Relaxed point defects in MgZnSeS (P3m1)

Each is one defect in a periodic cell, named by the atoms that it adds and removes. Nearby atoms may have rearranged, and its site needn't be the most stable one. Unless it was free, the lattice is the bulk crystal's, which may come from another functional.

One interstitial Ag atom (AgMg12S12Se12Zn12, net moment 1 μB), relaxed in r2SCAN with the lattice free:
49
Lattice="-4.0331 -6.9855 6.575 -8.0661 0 -6.575 0 0 -19.725" pbc="T T T"
Se -3.907 -0.095 -22.414
Mg -10.065 -3.474 -19.691
Mg -6.049 -3.528 -19.672
Mg -0.034 -0.018 -19.691
S -8.07 -4.694 -18.95
S -2.082 -1.176 -18.988
S -6.062 -1.243 -18.854
Zn -2.165 -1.25 -16.664
Zn -8.031 -4.66 -16.616
Zn -6.074 -1.203 -16.534
Se -0.129 -0.081 -15.839
Se -6.05 -3.534 -15.701
Se -2.047 -3.52 -15.732
Se -4.064 -0.025 -15.716
Ag -10.08 -5.836 -14.812
Mg -8.147 -6.968 -13.129
Mg -12.028 -6.944 -13.129
Mg -10.067 -3.595 -13.129
Mg -6.028 -3.499 -13.097
Mg -8.046 -0.036 -13.12
S -4.009 -4.666 -12.375
S -1.978 -1.121 -12.413
S -8 -4.652 -12.279
S -6.019 -1.172 -12.343
Zn -2.001 -1.012 -10.089
Zn -8.03 -4.683 -9.959
Zn -4.057 -4.649 -10.041
Zn -6.015 -1.176 -9.997
Se -2.006 -3.36 -9.264
Se -8.037 -0.036 -9.157
Se -10.054 -3.531 -9.141
Se -6.022 -3.496 -9.126
Mg -8.054 -6.974 -6.545
Mg -6.064 -3.495 -6.522
Mg -4.01 -0.044 -6.541
S -8.084 -4.65 -5.768
S -6.063 -1.162 -5.8
S -1.983 -1.238 -5.838
S -4.08 -4.626 -5.704
Zn -1.877 -1.274 -3.514
Zn -6.054 -1.213 -3.466
Zn -8.082 -4.645 -3.422
Zn -4.038 -4.636 -3.384
Se -8.058 -6.966 -2.582
Se -4.023 -6.965 -2.566
Se -6.07 -3.491 -2.551
Mg -2.042 -3.512 0.03
S -4.039 -4.7 0.807
Zn -4.045 -4.701 3.153

P in place of one S atom (Mg12PS11Se12Zn12, charge +1, atomic moments summing to 1.1 μB), relaxed in r2SCAN:
48
Lattice="8.0343 0 -6.5249 -4.0172 6.9579 -6.5249 4.0172 6.9579 6.5249" pbc="T T T"
Se 4.006 7.008 -9.213
Se 6.03 3.476 -9.067
Se 0.002 6.952 -9.113
Se 6.031 10.455 -9.139
Mg 4.008 6.989 -6.561
Mg 5.942 3.536 -6.462
Mg 0.018 6.926 -6.524
Mg 2.021 10.448 -6.495
Mg 6.028 10.418 -6.515
S -1.953 5.725 -5.754
S 2.038 5.793 -5.78
S 6.009 5.845 -5.767
S 0.034 9.242 -5.757
S 4.018 9.281 -5.77
S 8.045 9.278 -5.761
S 6.031 12.742 -5.797
P 8.053 2.207 -5.726
S 3.994 2.3 -5.748
Zn 6.003 12.753 -3.469
Zn 3.994 2.294 -3.421
Zn 7.952 2.46 -3.393
Zn -1.989 5.789 -3.425
Zn 2.008 5.828 -3.441
Zn 5.996 5.851 -3.428
Zn 0.011 9.265 -3.428
Zn 4.012 9.297 -3.431
Zn 8.028 9.28 -3.421
Se 1.989 3.488 -2.601
Se 5.954 3.537 -2.56
Se 0 6.961 -2.587
Se 3.999 6.988 -2.585
Se 8.027 6.967 -2.6
Se 2.002 10.455 -2.606
Se 6.03 10.454 -2.593
Mg 0.067 13.75 -0.085
Mg 2.13 3.498 -0.033
Mg 0.004 6.963 0.001
Mg 4.028 6.95 0.002
Mg 8.046 6.954 -0.016
Mg 2.028 10.389 -0.019
Mg 6.018 10.435 -0.002
S 2.006 5.787 0.747
S 6.038 5.804 0.739
S 4.028 9.258 0.758
Zn 1.985 5.82 3.072
Zn 6.041 5.806 3.061
Zn 3.997 9.271 3.082
Se 4.02 6.942 3.882

P in place of one S atom (Mg12PS11Se12Zn12, charge +3), relaxed in r2SCAN:
48
Lattice="8.0343 0 -6.5249 -4.0172 6.9579 -6.5249 4.0172 6.9579 6.5249" pbc="T T T"
Zn 4.649 9.022 -9.681
Se 0.017 7.012 -9.188
Se 6.128 3.467 -9.095
Se 4.038 6.845 -9.123
Se 6.346 10.401 -8.825
Mg 2.005 3.574 -6.628
Mg 5.744 3.682 -6.6
Mg 7.791 6.906 -6.567
Mg -0.036 6.955 -6.608
Mg 3.811 7.062 -6.576
Mg 2.116 10.432 -6.612
Mg 6.152 10.333 -6.239
S 3.933 2.279 -5.895
S -2.02 5.814 -5.794
S 1.919 5.822 -5.789
S 5.746 5.957 -5.807
S 0.128 9.264 -5.777
S 4.027 9.314 -5.788
S 6.038 12.735 -5.784
S 8.198 9.135 -5.715
P 7.652 3.221 -4.886
Zn 4.06 2.3 -3.613
Zn -1.965 5.748 -3.454
Zn 1.947 5.793 -3.485
Zn 5.935 6.036 -3.519
Zn 4.051 9.323 -3.464
Zn 6.006 12.769 -3.466
Zn 0.208 9.269 -3.407
Zn 8.161 9.257 -3.4
Zn 9.909 5.643 -3.203
Se 6.196 3.585 -3.01
Se 2.109 3.471 -2.652
Se 6.1 10.433 -2.682
Se 0.007 6.945 -2.596
Se 3.918 6.999 -2.604
Se 7.983 6.961 -2.563
Se 2.121 10.499 -2.585
Mg -0.011 13.392 -0.347
Mg 2.361 3.499 -0.186
Mg 4.511 7.301 -0.21
Mg 8.065 6.903 -0.012
Mg 2.054 10.422 -0.012
S 6.034 5.744 0.686
S 4.075 9.376 0.779
S 0.92 4.892 1.185
Zn 6.077 5.799 3.031
Zn 4.071 9.287 3.095
Se 3.962 6.908 3.707

P in place of one S atom (Mg12PS11Se12Zn12, charge +2, atomic moments summing to 0.5 μB), loosely relaxed in r2SCAN:
48
Lattice="8.0343 0 -6.5249 -4.0172 6.9579 -6.5249 4.0172 6.9579 6.5249" pbc="T T T"
Se 4.023 7.39 -9.936
Se 0.049 6.985 -9.154
Se 6.037 3.559 -9.084
Se 6.166 10.586 -9.112
Mg 0.055 6.891 -6.587
Mg 5.915 3.473 -6.49
Mg 8.014 6.951 -6.493
Mg 6.048 10.324 -6.549
Mg 1.985 10.423 -6.421
S -1.917 5.659 -5.9
S 5.939 12.645 -5.932
S -0.001 9.177 -5.76
S 4.02 9.264 -5.79
S 8.076 9.261 -5.777
S 4.004 2.276 -5.717
S 1.963 5.706 -5.681
S 6.077 5.733 -5.688
Mg 3.998 6.905 -5.479
P 8.025 1.752 -5.296
Zn 5.922 12.773 -3.656
Zn -1.886 5.779 -3.614
Zn 0.048 9.264 -3.451
Zn 8.066 9.348 -3.458
Zn 3.956 2.345 -3.392
Zn 4.064 9.461 -3.443
Zn 1.878 5.754 -3.333
Zn 6.073 5.883 -3.331
Zn 8.013 2.931 -3.166
Se 3.966 7.054 -2.69
Se -0.078 6.999 -2.553
Se 8.061 7.051 -2.6
Se 2.012 10.491 -2.65
Se 6.101 10.57 -2.616
Se 1.951 3.466 -2.478
Se 5.876 3.618 -2.473
Mg 0.014 13.534 -0.189
Mg 2.068 10.313 -0.087
Mg 3.998 6.913 -0.034
Mg 7.989 6.942 -0.038
Mg 6.043 10.404 -0.027
Mg 2.076 3.442 0.105
S 1.98 5.763 0.742
S 6.002 5.794 0.727
S 4.058 9.219 0.723
Zn 6.051 5.854 3.046
Zn 4.006 9.343 3.043
Zn 2.04 5.935 3.068
Se 4.057 7.035 3.855

P in place of one S atom (Mg24PS23Se24Zn24, charge -1), relaxed in r2SCAN:
96
Lattice="0 0 13.0497 12.0515 6.9579 0 0 13.9159 0" pbc="T T T"
Mg -0.001 0.001 0.003
Mg 1.997 3.469 0.005
Mg 8.073 6.978 0.015
Mg 10.048 10.428 0.005
Mg 3.972 13.933 0.016
Mg 12.05 13.862 0.018
S 6.05 5.809 0.746
P 12.048 9.269 0.691
S 5.997 12.766 0.746
S 12.049 16.199 0.747
S 4.056 16.253 0.75
S 2.047 5.817 0.755
S 4.016 9.272 0.753
S 7.991 9.295 0.757
S 2.007 12.703 0.759
S 10 12.777 0.752
S 8.031 16.23 0.756
S 10.039 19.663 0.751
Zn 0.001 2.308 2.944
Zn 3.992 2.342 3.085
Zn 2.019 5.759 3.09
Zn 6.037 5.803 3.089
Zn 0.001 9.252 3.092
Zn 4.022 9.278 3.095
Zn 8.061 9.301 3.091
Zn 10.031 12.719 3.088
Zn 1.979 12.762 3.095
Zn 6.013 12.757 3.089
Zn 8.029 16.236 3.097
Zn 10.074 19.722 3.086
Se 6.026 3.484 3.927
Se 0 6.934 3.918
Se 4.025 6.957 3.927
Se 8.046 6.964 3.918
Se 2.007 10.425 3.928
Se 6.025 10.441 3.929
Se 4.008 13.922 3.919
Se 8.026 13.914 3.926
Se 10.048 17.384 3.925
Se 2.007 3.474 3.965
Se 10.046 10.433 3.965
Se 0.001 13.909 3.967
Mg 2.009 3.476 6.532
Mg 6.026 3.478 6.515
Mg -0.001 6.954 6.504
Mg 4.019 6.954 6.512
Mg 8.035 6.956 6.504
Mg 2.006 10.432 6.512
Mg 6.026 10.437 6.514
Mg 10.041 10.435 6.532
Mg 0 13.912 6.536
Mg 4.017 13.915 6.504
Mg 8.031 13.914 6.514
Mg 10.043 17.39 6.513
S -0.001 2.317 7.293
S 2.008 5.808 7.272
S 6.027 5.797 7.276
S 4.018 9.275 7.269
S 8.023 9.269 7.273
S 2.02 12.747 7.271
S 6.023 12.755 7.277
S 10.041 12.767 7.273
S 4.028 16.228 7.275
S 8.033 16.233 7.277
S 12.05 16.229 7.277
S 10.031 19.705 7.274
Zn 0 2.319 9.647
Zn 4.018 2.323 9.618
Zn 2.01 5.793 9.614
Zn 6.036 5.802 9.622
Zn 0.001 9.258 9.623
Zn 4.019 9.277 9.612
Zn 8.034 9.282 9.616
Zn 2.004 12.756 9.614
Zn 6.016 12.759 9.623
Zn 10.043 12.751 9.616
Zn 8.031 16.236 9.621
Zn 10.05 19.716 9.616
Se 2.029 3.488 10.432
Se 4.024 6.96 10.449
Se 2.009 10.429 10.45
Se 10.024 10.446 10.431
Se 0.002 13.894 10.431
Se 10.046 17.387 10.45
Se 6.031 3.484 10.454
Se 0.002 6.945 10.465
Se 8.042 6.962 10.462
Se 6.02 10.439 10.451
Se 4.011 13.918 10.463
Se 8.03 13.917 10.45
Mg 6.042 3.491 13.048
Mg 4.038 6.961 13.045
Mg 2.002 10.407 13.047
Mg 6.006 10.448 13.047
Mg 8.007 13.919 13.046
Mg 10.045 17.365 13.046

P in place of one S atom (Mg24PS23Se24Zn24, atomic moments summing to 0.5 μB), relaxed in r2SCAN:
96
Lattice="0 0 13.0497 12.0515 6.9579 0 0 13.9159 0" pbc="T T T"
Mg 4.009 6.937 0.009
Mg 9.922 10.394 0.023
Mg 8.027 13.91 0.009
Mg 12.046 13.864 0.016
Mg 2.098 3.412 0.052
S 2.011 12.723 0.708
S 12.044 16.197 0.747
S 10.054 19.699 0.699
S 2.013 5.753 0.765
S 6.024 5.79 0.754
S 7.935 9.246 0.784
P 12.008 9.224 0.753
S 3.987 9.255 0.762
S 6.023 12.743 0.759
S 10.02 12.728 0.767
S 4.097 16.201 0.776
S 8.052 16.227 0.762
Zn 10.062 5.825 3.03
Zn 1.987 12.784 3.044
Zn 4.03 2.331 3.11
Zn 0.014 2.522 3.061
Zn 2.017 5.818 3.104
Zn 6.028 5.811 3.096
Zn 4.014 9.293 3.103
Zn 8.015 9.283 3.119
Zn 6.021 12.765 3.1
Zn 10.021 12.762 3.109
Zn 12.048 16.226 3.091
Zn 8.032 16.258 3.104
Se 12.049 7.061 3.826
Se 6.032 3.501 3.948
Se 4.025 6.976 3.941
Se 8.049 6.956 3.914
Se 1.996 10.465 3.911
Se 6.012 10.455 3.944
Se 4.005 13.922 3.918
Se 8.025 13.94 3.939
Se 12.049 13.915 3.94
Se 10.055 17.427 3.908
Se 2.051 3.523 3.986
Se 10.004 10.469 3.975
Mg 6.022 3.488 6.536
Mg 4.015 6.965 6.531
Mg 8.025 6.964 6.503
Mg 12.047 6.992 6.457
Mg 2 10.439 6.506
Mg 6.018 10.445 6.532
Mg 4.02 13.923 6.51
Mg 8.029 13.927 6.531
Mg 12.048 13.919 6.532
Mg 10.042 17.399 6.502
Mg 2.013 3.492 6.563
Mg 10.026 10.454 6.554
S 10.046 5.811 7.228
S 1.997 12.769 7.232
S 4.019 2.319 7.296
S 2.008 5.811 7.303
S 6.023 5.807 7.283
S 4.007 9.285 7.282
S 8.02 9.276 7.283
S 12.044 9.289 7.277
S 6.022 12.764 7.288
S 10.035 12.773 7.299
S 8.034 16.247 7.281
S 12.046 16.24 7.278
Zn 4.001 2.313 9.636
Zn 1.998 5.793 9.639
Zn 6.017 5.796 9.626
Zn 10.013 5.78 9.566
Zn 4.005 9.268 9.624
Zn 8.021 9.277 9.623
Zn 12.043 9.275 9.627
Zn 2.009 12.747 9.569
Zn 6.019 12.75 9.632
Zn 10.036 12.756 9.639
Zn 8.02 16.237 9.625
Zn 12.043 16.218 9.621
Se 8.03 6.952 10.447
Se 1.998 10.434 10.439
Se 4.003 13.908 10.45
Se 10.036 17.391 10.441
Se 12.04 20.847 10.352
Se 1.995 3.47 10.497
Se 6.014 3.476 10.461
Se 4.01 6.951 10.47
Se 6.012 10.429 10.46
Se 10.032 10.434 10.469
Se 8.023 13.918 10.47
Se 12.047 13.906 10.478
Mg 0.02 13.847 12.902
Mg 8.036 6.944 13.037
Mg 1.992 10.402 13.03
Mg 5.97 10.432 13.048
Mg 4.019 13.895 13.039
Mg 6.063 17.395 13.047
Mg 10.05 17.372 13.033

One Zn vacancy (Mg18S18Se18Zn17, net moment 1.9 μB), relaxed in r2SCAN:
71
Lattice="-12.0515 0 0 6.0257 -10.4369 0 -18.0772 10.4369 13.0497" pbc="T T T"
Mg -6.026 -10.375 0.065
Mg -7.981 -6.989 0.065
Mg -4.071 -6.989 0.065
S -1.999 -8.119 0.743
S 1.999 -8.119 0.743
S -8.038 -4.63 0.743
S -4.013 -4.63 0.743
S -10.037 -1.167 0.743
S -2.014 -1.167 0.743
S 0 -4.639 0.758
S -6.026 -1.16 0.759
S -6.026 -8.118 0.866
Zn -12.052 -4.639 3.09
Zn -8.02 -4.641 3.069
Zn -4.031 -4.641 3.069
Zn -6.026 -1.16 3.093
Zn -14.065 -1.147 3.069
Zn -10.038 -1.147 3.069
Zn -16.06 2.308 3.069
Zn -8.043 2.308 3.069
Se 0 -6.956 3.93
Se -8.118 -6.91 3.935
Se -3.934 -6.91 3.935
Se -10.045 -3.48 3.93
Se -6.026 -3.478 3.931
Se -2.007 -3.48 3.93
Se -12.052 -0.097 3.935
Se -8.033 -0.001 3.931
Se -4.018 -0.001 3.931
Mg -14.065 -3.476 6.536
Mg -10.038 -3.476 6.536
Mg -6.026 -3.484 6.529
Mg -16.064 0.002 6.529
Mg -12.052 -0.002 6.527
Mg -8.039 0.002 6.529
Mg -18.077 3.473 6.536
Mg -14.062 3.48 6.527
Mg -10.041 3.48 6.527
S -18.077 -1.16 7.273
S -14.061 -1.159 7.294
S -10.042 -1.159 7.294
S -20.086 2.318 7.294
S -16.069 2.318 7.294
S -12.052 2.319 7.288
S -22.095 5.799 7.294
S -18.077 5.798 7.269
S -14.059 5.799 7.294
Zn -18.077 -1.16 9.61
Zn -14.052 -1.151 9.636
Zn -10.051 -1.151 9.636
Zn -20.097 2.323 9.636
Zn -16.057 2.323 9.636
Zn -12.052 2.319 9.634
Zn -22.097 5.787 9.636
Zn -18.077 5.798 9.609
Zn -14.057 5.787 9.636
Se -18.077 3.483 10.447
Se -20.083 6.956 10.447
Se -16.072 6.956 10.447
Se -20.082 -0.002 10.455
Se -16.073 -0.002 10.455
Se -12.052 0.005 10.487
Se -22.098 3.477 10.487
Se -14.056 3.477 10.487
Se -24.103 6.963 10.455
Mg -18.077 3.484 13.037
Mg -24.103 6.96 13.048
Mg -20.082 6.956 13.037
Mg -16.073 6.956 13.037
Mg -26.11 10.436 13.048
Mg -22.096 10.436 13.048
